Relaxed point defects in Bi4GeTe7 (P-3m1)

Each is one defect in a periodic cell, named by the atoms that it adds and removes. Nearby atoms may have rearranged, and its site needn't be the most stable one. Unless it was free, the lattice is the bulk crystal's, which may come from another functional.

Pb in place of one Bi atom (Bi63Ge16PbTe112, atomic moments summing to 0.6 μB), relaxed in r2SCAN+rVV10:
192
Lattice="17.4372 0 0 8.7186 15.1011 0 0 0 24.4363" pbc="T T T"
Ge 4.346 0.015 0.018
Ge 8.722 0.005 0.003
Ge 13.101 0.014 0.019
Ge 17.443 0.014 0.014
Ge 6.539 3.774 0.003
Ge 10.903 3.773 0.002
Ge 15.269 3.773 0.013
Ge 19.615 3.778 0.01
Ge 17.442 7.53 0.018
Ge 4.359 7.552 0.003
Ge 8.721 7.552 0.002
Ge 13.086 7.551 0.002
Ge 10.903 11.332 0.003
Ge 15.26 11.327 0.004
Ge 19.622 11.326 0.003
Ge 23.978 11.333 0.004
Te 2.207 1.247 1.616
Te 15.236 1.248 1.618
Te 6.538 1.258 1.639
Te 10.901 1.259 1.638
Te 4.358 5.035 1.647
Te 8.719 5.035 1.645
Te 13.081 5.034 1.646
Te 17.44 5.065 1.615
Te 6.54 8.81 1.645
Te 10.9 8.81 1.643
Te 15.262 8.81 1.637
Te 19.616 8.809 1.637
Te 8.72 12.589 1.646
Te 13.08 12.588 1.637
Te 17.439 12.587 1.643
Te 21.796 12.589 1.637
Bi 4.347 2.535 3.75
Bi 8.722 2.516 3.717
Bi 13.097 2.534 3.747
Bi 6.543 6.293 3.724
Bi 10.901 6.293 3.721
Bi 15.255 6.271 3.746
Bi 19.626 6.267 3.75
Bi 8.724 10.07 3.72
Bi 13.085 10.07 3.713
Bi 17.441 10.063 3.718
Bi 21.797 10.068 3.716
Bi 15.258 13.845 3.717
Bi 19.624 13.846 3.718
Bi 24.004 13.849 3.749
Bi 10.882 13.851 3.745
Pb 17.443 2.519 3.759
Te 2.226 3.797 5.504
Te 6.546 3.77 5.459
Te 10.889 3.77 5.455
Te 15.211 3.8 5.496
Te 8.718 7.546 5.456
Te 17.436 7.542 5.462
Te 4.361 7.553 5.457
Te 13.074 7.553 5.453
Te 6.534 11.314 5.455
Te 10.903 11.315 5.452
Te 15.257 11.32 5.452
Te 19.615 11.32 5.452
Te 8.721 15.044 5.495
Te 13.073 15.098 5.463
Te 17.435 15.095 5.452
Te 21.799 15.098 5.462
Te 2.184 1.262 8.426
Te 6.544 1.264 8.427
Te 10.904 1.264 8.427
Te 15.262 1.263 8.427
Te 4.367 5.04 8.425
Te 8.723 5.039 8.426
Te 13.077 5.042 8.428
Te 17.441 5.04 8.426
Te 6.543 8.814 8.427
Te 10.903 8.814 8.43
Te 15.261 8.815 8.427
Te 19.621 8.816 8.427
Te 8.724 12.583 8.43
Te 13.082 12.589 8.428
Te 17.442 12.59 8.427
Te 21.802 12.589 8.427
Bi 4.362 2.518 10.161
Bi 8.722 2.518 10.163
Bi 13.081 2.519 10.163
Bi 17.44 2.517 10.162
Bi 6.54 6.292 10.159
Bi 10.9 6.293 10.163
Bi 15.259 6.294 10.162
Bi 19.62 6.294 10.16
Bi 8.72 10.068 10.165
Bi 13.081 10.069 10.164
Bi 17.44 10.069 10.163
Bi 21.799 10.069 10.163
Bi 10.901 13.842 10.163
Bi 15.261 13.844 10.163
Bi 19.621 13.844 10.164
Bi 23.98 13.842 10.163
Te 0 0 12.218
Te 4.359 0.001 12.217
Te 8.72 0.001 12.218
Te 13.079 0.001 12.217
Te 2.18 3.776 12.217
Te 6.541 3.776 12.218
Te 10.899 3.776 12.219
Te 15.258 3.776 12.217
Te 8.718 7.549 12.226
Te 17.438 7.55 12.216
Te 4.361 7.551 12.218
Te 13.078 7.55 12.219
Te 6.54 11.326 12.219
Te 10.898 11.326 12.22
Te 15.258 11.326 12.219
Te 19.618 11.326 12.218
Bi 2.177 1.258 14.274
Bi 6.537 1.259 14.278
Bi 10.896 1.258 14.278
Bi 15.255 1.258 14.275
Bi 4.358 5.032 14.275
Bi 8.716 5.033 14.277
Bi 13.075 5.034 14.278
Bi 17.435 5.032 14.275
Bi 6.537 8.807 14.276
Bi 10.897 8.808 14.277
Bi 15.257 8.809 14.279
Bi 19.616 8.807 14.277
Bi 8.717 12.582 14.278
Bi 13.078 12.583 14.279
Bi 17.436 12.583 14.279
Bi 21.795 12.582 14.279
Te 4.354 2.512 16.011
Te 8.715 2.51 16.013
Te 13.075 2.512 16.012
Te 17.434 2.511 16.011
Te 6.535 6.286 16.011
Te 10.895 6.288 16.011
Te 15.256 6.286 16.011
Te 19.614 6.285 16.011
Te 8.715 10.062 16.011
Te 13.076 10.063 16.012
Te 17.435 10.062 16.013
Te 21.792 10.062 16.013
Te 10.895 13.839 16.011
Te 15.255 13.838 16.013
Te 19.613 13.837 16.014
Te 23.973 13.839 16.012
Te 0.006 0.009 18.987
Te 4.367 0.009 18.984
Te 8.726 0.011 18.985
Te 13.085 0.009 18.987
Te 2.187 3.784 18.988
Te 6.548 3.785 18.985
Te 10.904 3.785 18.986
Te 15.265 3.784 18.988
Te 4.368 7.56 18.986
Te 8.726 7.56 18.984
Te 13.085 7.561 18.985
Te 17.444 7.559 18.985
Te 6.545 11.334 18.986
Te 10.907 11.334 18.985
Te 15.263 11.333 18.983
Te 19.626 11.333 18.986
Bi 2.185 1.259 20.721
Bi 6.545 1.256 20.721
Bi 10.899 1.258 20.724
Bi 15.257 1.261 20.723
Bi 4.363 5.038 20.72
Bi 8.721 5.037 20.716
Bi 13.08 5.039 20.72
Bi 17.44 5.042 20.721
Bi 6.541 8.813 20.716
Bi 10.9 8.812 20.715
Bi 15.263 8.818 20.723
Bi 19.616 8.82 20.722
Bi 8.722 12.586 20.72
Bi 13.087 12.587 20.723
Bi 17.44 12.589 20.743
Bi 21.794 12.59 20.727
Te 4.371 2.522 22.793
Te 8.724 2.523 22.798
Te 13.081 2.523 22.795
Te 17.446 2.522 22.801
Te 6.547 6.297 22.8
Te 10.905 6.297 22.8
Te 15.262 6.298 22.794
Te 19.629 6.298 22.794
Te 8.726 10.07 22.8
Te 13.086 10.07 22.798
Te 17.444 10.082 22.784
Te 21.805 10.069 22.799
Te 10.906 13.844 22.795
Te 15.275 13.841 22.783
Te 19.612 13.841 22.783
Te 23.984 13.843 22.795

F in place of one Te atom (Bi28FGe7Te48, charge +1), relaxed in r2SCAN+rVV10:
84
Lattice="8.7186 7.5505 0 10.8983 -3.7753 0 -4.3593 0 -24.4363" pbc="T T T"
Ge -0.159 0.102 -24.313
Ge 4.492 0.117 -24.313
Ge 10.879 3.621 -24.272
Te 4.355 -2.534 -22.772
Te -2.145 1.246 -22.79
Te 6.496 1.23 -22.797
Te 2.172 1.264 -22.757
Te 10.889 1.278 -22.789
Te 4.352 5.017 -22.773
Te 8.708 5.004 -22.768
Bi 2.175 -1.271 -20.734
Bi 4.324 2.531 -20.696
Bi 13.109 2.522 -20.704
Bi 6.538 6.256 -20.69
Bi 6.473 -1.257 -20.621
Bi 0.009 2.468 -20.594
Bi 8.752 2.549 -20.598
Te -0.001 -0.068 -18.939
Te 4.311 -0.022 -18.942
Te 8.698 -0.03 -18.924
Te 15.257 3.744 -18.944
Te 2.179 3.768 -18.934
Te 6.52 3.75 -18.94
Te 10.922 3.756 -18.932
Te 4.367 -2.501 -16.006
Te 8.724 -2.499 -16.009
Te 2.181 1.275 -16.009
Te 6.543 1.275 -16.001
Te 10.903 1.271 -16.008
Te 4.362 5.048 -16
Te 8.723 5.046 -16.001
Bi 2.178 -1.26 -14.273
Bi 6.539 -1.257 -14.274
Bi 10.894 -1.258 -14.272
Bi 4.352 2.515 -14.272
Bi 8.717 2.515 -14.269
Bi 13.074 2.517 -14.271
Bi 6.533 6.291 -14.271
Te 0 -0.008 -12.229
Te 4.363 -0.008 -12.229
Te 8.718 -0.008 -12.226
Te 2.178 3.771 -12.23
Te 6.531 3.766 -12.232
Te 10.899 3.771 -12.231
Te 15.259 3.772 -12.227
Bi 8.722 -2.532 -10.177
Bi 2.186 1.244 -10.185
Bi 6.543 1.25 -10.173
Bi 10.898 1.246 -10.176
Bi 4.358 5.028 -10.181
Bi 8.717 5.02 -10.193
Bi 13.075 5.025 -10.174
Te 6.536 -1.283 -8.441
Te 10.902 -1.29 -8.447
Te 4.354 2.497 -8.443
Te 8.72 2.501 -8.436
Te 13.07 2.491 -8.44
Te 6.544 6.253 -8.448
Te 10.877 6.266 -8.443
Te 4.332 0.039 -5.501
Te 8.763 0.048 -5.484
Te 15.273 3.764 -5.486
Te 13.088 0.038 -5.443
Te -0.101 0.066 -5.375
Te 6.567 3.713 -5.392
Te 10.991 3.876 -5.366
Bi 8.603 -2.434 -3.718
Bi 6.545 1.134 -3.747
Bi 15.263 1.24 -3.714
Bi 2.156 1.287 -3.706
Bi 10.923 1.295 -3.698
Bi 13.199 5.126 -3.728
Bi 8.714 5.058 -3.645
F 6.552 -1.229 -2.859
Te 10.912 -1.244 -1.63
Te 4.353 2.526 -1.626
Te 8.722 2.517 -1.619
Te 13.079 2.533 -1.627
Te 17.447 2.536 -1.609
Te 10.911 6.31 -1.618
Ge 13.082 0.012 -0.094
Ge 6.559 3.79 -0.002
Ge 10.885 3.79 -0.033
Ge 19.593 3.766 -0.028

F in place of one Te atom (Bi28FGe7Te48, charge -1), loosely relaxed in r2SCAN+rVV10:
84
Lattice="8.7186 7.5505 0 10.8983 -3.7753 0 -4.3593 0 -24.4363" pbc="T T T"
Te 4.355 -2.534 -22.805
Te -2.19 1.243 -22.808
Te 2.173 1.248 -22.806
Te 6.53 1.249 -22.804
Te 10.896 1.242 -22.802
Te 4.353 5.026 -22.805
Te 8.715 5.026 -22.804
Bi 2.189 -1.268 -20.715
Bi 6.547 -1.27 -20.715
Bi 0.003 2.5 -20.72
Bi 4.363 2.512 -20.718
Bi 8.727 2.508 -20.731
Bi 13.088 2.507 -20.71
Bi 6.547 6.281 -20.719
Te 0.006 -0.04 -18.978
Te 4.359 -0.019 -18.979
Te 8.721 -0.019 -18.984
Te 2.162 3.737 -18.979
Te 6.542 3.737 -18.988
Te 10.882 3.744 -18.98
Te 15.258 3.742 -18.969
Te 4.307 -2.465 -16.031
Te 8.796 -2.46 -16.03
Te 4.356 4.964 -16.027
Te 6.59 1.226 -15.918
Te 2.186 1.273 -15.941
Te 10.942 1.346 -15.903
Te 8.644 5.041 -15.909
Bi 6.537 -1.373 -14.31
Bi 13.195 2.573 -14.282
Bi 6.435 6.366 -14.301
Bi 2.123 -1.259 -14.18
Bi 10.949 -1.212 -14.177
Bi 4.383 2.457 -14.172
Bi 8.723 2.518 -14.101
F 15.266 3.782 -13.482
Te 4.398 -0.09 -12.204
Te 8.712 -0.06 -12.159
Te -0.081 0.002 -12.216
Te 13.12 0.066 -12.204
Te 6.491 3.834 -12.168
Te 10.967 3.781 -12.164
Bi 8.347 -2.696 -10.206
Bi 6.498 1.324 -10.183
Bi 13.499 4.805 -10.223
Bi 8.817 5.06 -10.169
Bi 2.179 1.225 -10.146
Bi 10.877 1.173 -10.134
Bi 4.357 5.331 -10.099
Te 10.842 -1.357 -8.51
Te 2.238 -1.292 -8.487
Te 4.34 2.55 -8.48
Te 6.532 -1.228 -8.361
Te 8.705 2.507 -8.445
Te 6.571 6.276 -8.357
Te 13.042 2.508 -8.328
Te 0.017 0.035 -5.472
Te 4.35 0.047 -5.469
Te 8.727 0.032 -5.46
Te 13.058 0.015 -5.492
Te 6.531 3.799 -5.472
Te 10.888 3.822 -5.467
Te 15.268 3.812 -5.465
Bi 15.226 1.264 -3.757
Bi 8.725 -2.512 -3.732
Bi 2.165 1.267 -3.721
Bi 6.53 1.263 -3.733
Bi 10.895 1.278 -3.744
Bi 8.696 5.052 -3.739
Bi 13.07 5.057 -3.74
Te 6.544 -1.245 -1.651
Te 4.362 2.537 -1.651
Te 17.428 2.53 -1.655
Te 10.896 6.308 -1.656
Te 10.901 -1.238 -1.649
Te 8.725 2.531 -1.647
Te 13.083 2.53 -1.649
Ge 10.884 -3.771 -0.015
Ge 4.353 0.003 -0.019
Ge 8.718 0.004 -0.013
Ge 13.083 0.005 -0.009
Ge 6.537 3.77 -0.015
Ge 10.896 3.769 -0.011
Ge 15.256 3.779 -0.015

F in place of one Te atom (Bi28FGe7Te48, atomic moments summing to 0.5 μB), loosely relaxed in r2SCAN+rVV10:
84
Lattice="8.7186 7.5505 0 10.8983 -3.7753 0 -4.3593 0 -24.4363" pbc="T T T"
Te 4.356 -2.533 -22.805
Te -2.189 1.242 -22.81
Te 2.172 1.247 -22.808
Te 6.529 1.247 -22.809
Te 10.896 1.242 -22.807
Te 4.354 5.024 -22.808
Te 8.715 5.025 -22.807
Bi 2.189 -1.269 -20.724
Bi 6.547 -1.269 -20.72
Bi 0.001 2.501 -20.727
Bi 4.362 2.512 -20.73
Bi 8.724 2.507 -20.741
Bi 13.084 2.507 -20.722
Bi 6.547 6.278 -20.726
Te 0.004 -0.043 -18.985
Te 4.359 -0.019 -18.986
Te 8.723 -0.02 -18.987
Te 2.164 3.738 -18.991
Te 6.539 3.733 -18.994
Te 10.88 3.741 -18.989
Te 15.256 3.741 -18.981
Te 4.315 -2.474 -16.035
Te 8.783 -2.47 -16.031
Te 2.186 1.273 -15.953
Te 4.362 4.988 -16.031
Te 6.58 1.204 -15.921
Te 10.958 1.348 -15.901
Te 8.632 5.059 -15.907
Bi 6.548 -1.394 -14.305
Bi 13.205 2.59 -14.279
Bi 6.417 6.366 -14.286
Bi 2.135 -1.257 -14.209
Bi 10.943 -1.216 -14.202
Bi 4.379 2.468 -14.211
Bi 8.716 2.522 -14.14
F 15.263 3.785 -13.41
Te 4.389 -0.066 -12.21
Te 8.706 -0.053 -12.162
Te -0.063 0.004 -12.209
Te 13.116 0.052 -12.201
Te 6.508 3.819 -12.165
Te 10.957 3.776 -12.169
Bi 2.186 1.242 -10.263
Bi 10.879 1.22 -10.171
Bi 6.534 1.294 -10.182
Bi 8.758 5.028 -10.189
Bi 8.523 -2.61 -10.141
Bi 13.274 4.924 -10.124
Bi 4.368 5.194 -10.045
Te 10.835 -1.365 -8.512
Te 2.267 -1.3 -8.508
Te 4.324 2.554 -8.469
Te 8.713 2.501 -8.436
Te 6.539 -1.224 -8.346
Te 13.033 2.484 -8.325
Te 6.595 6.264 -8.338
Te 0.024 0.03 -5.466
Te 4.354 0.048 -5.461
Te 8.728 0.034 -5.457
Te 13.059 0.015 -5.478
Te 6.534 3.798 -5.467
Te 10.892 3.819 -5.462
Te 15.263 3.811 -5.467
Bi 8.717 -2.507 -3.729
Bi 2.169 1.268 -3.712
Bi 6.531 1.267 -3.724
Bi 10.893 1.275 -3.731
Bi 15.238 1.268 -3.746
Bi 8.702 5.047 -3.728
Bi 13.068 5.051 -3.73
Te 6.545 -1.246 -1.654
Te 10.901 -1.241 -1.651
Te 4.362 2.536 -1.65
Te 17.429 2.53 -1.657
Te 10.898 6.307 -1.655
Te 8.725 2.53 -1.646
Te 13.086 2.531 -1.649
Ge 10.887 -3.771 -0.012
Ge 4.353 0.005 -0.014
Ge 8.716 0.002 -0.011
Ge 13.08 0.002 -0.009
Ge 6.538 3.773 -0.014
Ge 10.898 3.769 -0.008
Ge 15.257 3.777 -0.013

F in place of one Te atom (Bi28FGe7Te48, charge +1), relaxed in HSE06:
84
Lattice="8.7186 7.5505 0 10.8983 -3.7753 0 -4.3593 0 -24.4363" pbc="T T T"
Ge 6.539 -3.772 -24.425
Ge -0.012 0.001 -24.42
Ge 4.362 0 -24.423
Ge 8.725 -0.001 -24.426
Ge 2.182 3.777 -24.427
Ge 6.535 3.777 -24.427
Ge 10.896 3.78 -24.423
Te 4.35 -2.531 -22.788
Te -2.187 1.243 -22.792
Te 2.174 1.242 -22.792
Te 6.534 1.242 -22.786
Te 10.894 1.239 -22.784
Te 4.357 5.018 -22.788
Te 8.713 5.023 -22.787
Bi 2.186 -1.273 -20.731
Bi 6.545 -1.27 -20.735
Bi 0.01 2.502 -20.736
Bi 4.366 2.501 -20.74
Bi 8.726 2.502 -20.733
Bi 13.088 2.502 -20.734
Bi 6.546 6.275 -20.728
Te -0.003 -0.042 -19.02
Te 4.363 -0.034 -19.024
Te 8.718 -0.039 -19.027
Te 2.175 3.736 -19.029
Te 6.535 3.74 -19.024
Te 10.895 3.737 -19.027
Te 15.251 3.738 -19.02
Te 4.36 -2.469 -15.953
Te 8.709 -2.49 -15.965
Te 2.205 1.285 -15.962
Te 6.548 1.288 -15.965
Te 10.897 1.26 -15.978
Te 4.342 5.057 -15.97
Te 8.728 5.054 -16.001
Bi 2.214 -1.263 -14.308
Bi 8.691 2.499 -14.334
Bi 6.53 6.335 -14.335
Bi 6.54 -1.25 -14.212
Bi 10.92 -1.239 -14.246
Bi 4.333 2.543 -14.228
Bi 13.073 2.493 -14.239
Te 15.253 3.724 -12.264
Te 4.316 0.025 -12.236
Te 8.767 0.024 -12.232
Te 13.073 0.004 -12.232
Te -0.138 0.025 -12.094
Te 6.575 3.667 -12.095
Te 11.002 3.855 -12.083
Bi 8.694 -2.51 -10.291
Bi 6.549 1.242 -10.309
Bi 13.108 5.038 -10.285
Bi 2.164 1.259 -10.103
Bi 10.915 1.26 -10.09
Bi 4.359 5.016 -10.101
Bi 8.728 5.025 -10.048
F 6.539 -1.295 -9.647
Te 10.84 -1.3 -8.462
Te 4.376 2.471 -8.47
Te 13.089 2.549 -8.454
Te 2.236 -1.277 -8.447
Te 8.696 2.447 -8.445
Te 6.511 6.316 -8.447
Te -0.001 0.035 -5.384
Te 4.371 0.032 -5.383
Te 8.708 0.03 -5.382
Te 13.078 0.038 -5.397
Te 6.543 3.813 -5.385
Te 10.895 3.816 -5.385
Te 15.259 3.828 -5.38
Bi 8.709 -2.498 -3.672
Bi 2.169 1.276 -3.685
Bi 6.53 1.272 -3.677
Bi 10.892 1.274 -3.687
Bi 15.246 1.274 -3.683
Bi 13.071 5.05 -3.675
Bi 8.706 5.05 -3.672
Te 6.541 -1.241 -1.612
Te 10.914 -1.244 -1.613
Te 4.363 2.544 -1.615
Te 8.729 2.531 -1.609
Te 13.078 2.528 -1.616
Te 17.435 2.53 -1.61
Te 10.9 6.313 -1.61

F in place of one Te atom (Bi28FGe7Te48, charge -1), loosely relaxed in HSE06:
84
Lattice="8.7186 7.5505 0 10.8983 -3.7753 0 -4.3593 0 -24.4363" pbc="T T T"
Ge -4.353 0 -24.426
Ge -0.014 -0.009 -24.417
Ge 4.343 0.009 -24.428
Ge 2.177 3.793 -24.426
Ge 6.527 3.772 -24.424
Ge 10.916 3.776 -24.413
Te 4.345 -2.515 -22.797
Te -2.193 1.256 -22.794
Te 2.165 1.252 -22.798
Te 6.523 1.26 -22.799
Te 10.894 1.257 -22.791
Te 4.351 5.032 -22.798
Te 8.708 5.034 -22.796
Bi 2.186 -1.263 -20.723
Bi 6.547 -1.263 -20.714
Bi 0.003 2.509 -20.718
Bi 4.364 2.503 -20.728
Bi 8.718 2.507 -20.722
Bi 13.079 2.509 -20.721
Bi 6.549 6.284 -20.721
Te -0.009 -0.027 -19.013
Te 4.353 -0.024 -19.013
Te 8.712 -0.024 -19.014
Te 2.173 3.748 -19.019
Te 6.53 3.745 -19.017
Te 10.888 3.749 -19.019
Te 15.253 3.754 -19.014
Te 4.368 -2.478 -15.975
Te 2.155 1.345 -15.96
Te 8.72 -2.47 -15.93
Te 6.574 1.334 -15.917
Te 10.881 1.303 -15.916
Te 4.359 5.103 -15.948
Te 8.678 5.058 -15.937
Bi 2.148 -1.251 -14.369
Bi 6.578 -1.217 -14.254
Bi 4.382 2.565 -14.274
Bi 10.848 -1.225 -14.215
Bi 13.055 2.54 -14.243
Bi 8.782 2.559 -14.079
Bi 6.508 6.236 -14.127
Te 4.27 0.036 -12.259
Te -0.017 -0.005 -12.17
Te 8.678 0.023 -12.194
Te 13.08 0.032 -12.199
Te 6.529 3.787 -12.223
Te 15.242 3.836 -12.224
Te 10.965 3.851 -12.205
Bi 8.778 -2.656 -10.196
Bi 6.273 1.01 -10.144
Bi 2.133 1.273 -10.144
Bi 10.927 1.331 -10.131
Bi 8.765 4.913 -10.142
Bi 4.307 5.083 -10.14
Bi 4.774 -2.076 -9.994
F 6.856 -2.368 -8.94
Te 2.225 -1.265 -8.495
Te 10.867 -1.253 -8.467
Te 8.657 2.396 -8.476
Te 4.313 2.497 -8.477
Te 13.096 2.618 -8.491
Te 6.601 6.207 -8.481
Te -0.01 0.047 -5.4
Te 4.359 0.043 -5.395
Te 8.702 0.041 -5.397
Te 13.076 0.046 -5.411
Te 6.533 3.818 -5.399
Te 10.889 3.821 -5.411
Te 15.251 3.826 -5.405
Bi 8.693 -2.496 -3.701
Bi 2.157 1.286 -3.689
Bi 6.521 1.27 -3.689
Bi 10.894 1.281 -3.696
Bi 15.239 1.275 -3.69
Bi 13.064 5.048 -3.702
Bi 8.705 5.053 -3.698
Te 6.532 -1.233 -1.618
Te 10.909 -1.233 -1.618
Te 8.722 2.544 -1.618
Te 13.069 2.536 -1.624
Te 17.432 2.539 -1.614
Te 4.355 2.552 -1.619
Te 10.893 6.323 -1.62
Ge 13.073 0 -0.01

F in place of one Te atom (Bi28FGe7Te48, atomic moments summing to 0.6 μB), relaxed in HSE06:
84
Lattice="8.7186 7.5505 0 10.8983 -3.7753 0 -4.3593 0 -24.4363" pbc="T T T"
Ge 6.54 -3.758 -24.411
Ge -0.01 0.011 -24.403
Ge 4.354 0.013 -24.41
Ge 8.724 0.014 -24.415
Ge 2.182 3.793 -24.413
Ge 6.528 3.785 -24.406
Ge 10.898 3.787 -24.401
Te 4.35 -2.512 -22.779
Te -2.185 1.261 -22.778
Te 2.173 1.26 -22.781
Te 6.534 1.263 -22.779
Te 10.897 1.262 -22.778
Te 4.36 5.038 -22.777
Te 8.713 5.039 -22.778
Bi 2.184 -1.257 -20.713
Bi 6.545 -1.259 -20.713
Bi 0.007 2.516 -20.714
Bi 4.368 2.517 -20.719
Bi 8.724 2.512 -20.715
Bi 13.085 2.518 -20.713
Bi 6.548 6.293 -20.709
Te -0.002 -0.017 -19.002
Te 4.359 -0.017 -19.009
Te 8.715 -0.023 -19.01
Te 2.176 3.754 -19.012
Te 6.539 3.756 -19.008
Te 10.896 3.755 -19.011
Te 15.254 3.758 -19.003
Te 10.878 1.268 -15.97
Te 4.351 5.062 -15.965
Te 8.75 5.061 -15.972
Te 4.361 -2.469 -15.947
Te 8.721 -2.512 -15.93
Te 2.191 1.307 -15.934
Te 6.556 1.298 -15.935
Bi 2.208 -1.237 -14.272
Bi 8.705 2.501 -14.267
Bi 13.065 2.496 -14.275
Bi 6.565 -1.282 -14.225
Bi 10.87 -1.248 -14.23
Bi 4.362 2.53 -14.219
Bi 6.551 6.204 -14.23
Te 15.254 3.726 -12.292
Te 4.353 0.031 -12.205
Te 8.714 0.034 -12.216
Te 13.075 0.01 -12.21
Te 6.57 3.726 -12.166
Te -0.077 0.032 -12.143
Te 10.973 3.836 -12.137
Bi 8.669 -2.56 -10.256
Bi 13.143 4.983 -10.263
Bi 2.184 1.24 -10.157
Bi 4.367 5.009 -10.162
Bi 6.529 1.207 -10.103
Bi 10.893 1.237 -10.143
Bi 8.742 5.022 -10.117
F 6.551 -1.905 -9.408
Te 2.239 -1.291 -8.48
Te 10.841 -1.3 -8.49
Te 4.365 2.497 -8.468
Te 8.711 2.487 -8.45
Te 13.085 2.512 -8.489
Te 6.53 6.298 -8.476
Te 4.367 0.049 -5.373
Te 8.708 0.049 -5.372
Te -0.001 0.053 -5.375
Te 13.077 0.055 -5.382
Te 6.54 3.832 -5.374
Te 10.896 3.831 -5.374
Te 15.256 3.84 -5.371
Bi 8.705 -2.485 -3.667
Bi 2.165 1.288 -3.669
Bi 6.527 1.284 -3.668
Bi 10.892 1.289 -3.675
Bi 15.243 1.288 -3.668
Bi 8.705 5.065 -3.665
Bi 13.07 5.063 -3.667
Te 6.541 -1.224 -1.6
Te 10.912 -1.227 -1.6
Te 8.728 2.548 -1.597
Te 13.077 2.545 -1.603
Te 17.438 2.547 -1.598
Te 4.364 2.561 -1.601
Te 10.897 6.332 -1.6

Sb in place of one Te atom (Bi28Ge7SbTe48, charge +1), relaxed in r2SCAN+rVV10:
84
Lattice="8.7186 7.5505 0 10.8983 -3.7753 0 -4.3593 0 -24.4363" pbc="T T T"
Te 4.345 -2.542 -22.832
Te -2.178 1.242 -22.829
Te 2.186 1.24 -22.828
Te 6.533 1.231 -22.828
Te 10.89 1.238 -22.831
Te 4.363 5.021 -22.83
Te 8.716 5.015 -22.827
Bi 2.192 -1.281 -20.72
Bi 6.553 -1.27 -20.718
Bi 0.011 2.504 -20.719
Bi 4.365 2.499 -20.728
Bi 8.727 2.498 -20.713
Bi 13.089 2.499 -20.723
Bi 6.546 6.273 -20.711
Te 0.008 -0.035 -18.977
Te 4.365 -0.037 -18.979
Te 8.72 -0.035 -18.969
Te 2.185 3.731 -18.98
Te 6.539 3.744 -18.971
Te 10.902 3.734 -18.977
Te 15.254 3.737 -18.974
Te 4.361 -2.484 -15.975
Te 8.719 -2.495 -15.974
Te 2.179 1.289 -15.965
Te 6.549 1.296 -15.967
Te 10.906 1.295 -15.972
Te 4.367 5.06 -15.964
Te 8.73 5.077 -15.959
Bi 6.541 -1.24 -14.262
Bi 2.161 -1.214 -14.195
Bi 10.867 -1.232 -14.242
Bi 4.361 2.506 -14.223
Bi 8.741 2.544 -14.208
Bi 13.099 2.557 -14.235
Bi 6.53 6.287 -14.196
Te 0.006 0.016 -12.182
Te 4.383 0.003 -12.163
Te 8.711 0.008 -12.163
Te 13.075 0.009 -12.167
Te 6.544 3.785 -12.184
Te 10.912 3.787 -12.171
Te 15.255 3.803 -12.158
Bi 2.211 1.262 -10.165
Bi 10.891 1.268 -10.169
Bi 8.723 5.042 -10.168
Bi 4.377 5.058 -10.181
Bi 8.696 -2.473 -9.966
Bi 6.552 1.194 -9.958
Bi 13.136 5.065 -9.952
Te 2.161 -1.26 -8.381
Te 10.938 -1.251 -8.379
Te 4.352 2.534 -8.388
Te 8.743 2.535 -8.377
Te 13.081 2.492 -8.388
Te 6.548 6.27 -8.383
Sb 6.572 -1.265 -8.2
Te -0.008 0.007 -5.488
Te 4.36 0.016 -5.512
Te 8.671 0.005 -5.528
Te 13.069 0.019 -5.478
Te 6.527 3.798 -5.47
Te 10.883 3.789 -5.489
Te 15.236 3.788 -5.507
Bi 8.686 -2.517 -3.787
Bi 6.515 1.25 -3.76
Bi 2.136 1.251 -3.752
Bi 10.897 1.268 -3.766
Bi 13.064 5.039 -3.766
Bi 15.246 1.235 -3.724
Bi 8.699 5.027 -3.743
Te 6.54 -1.259 -1.69
Te 10.905 -1.261 -1.693
Te 4.367 2.531 -1.687
Te 8.724 2.514 -1.683
Te 13.041 2.511 -1.7
Te 17.435 2.525 -1.678
Te 10.907 6.297 -1.673
Ge 0.012 -0.004 -0.032
Ge 4.345 -0.034 -0.007
Ge 8.698 -0.002 -0.029
Ge 13.072 -0.007 -0.03
Ge 6.539 3.774 -0.041
Ge 10.891 3.762 -0.029
Ge 15.277 3.777 -0.016
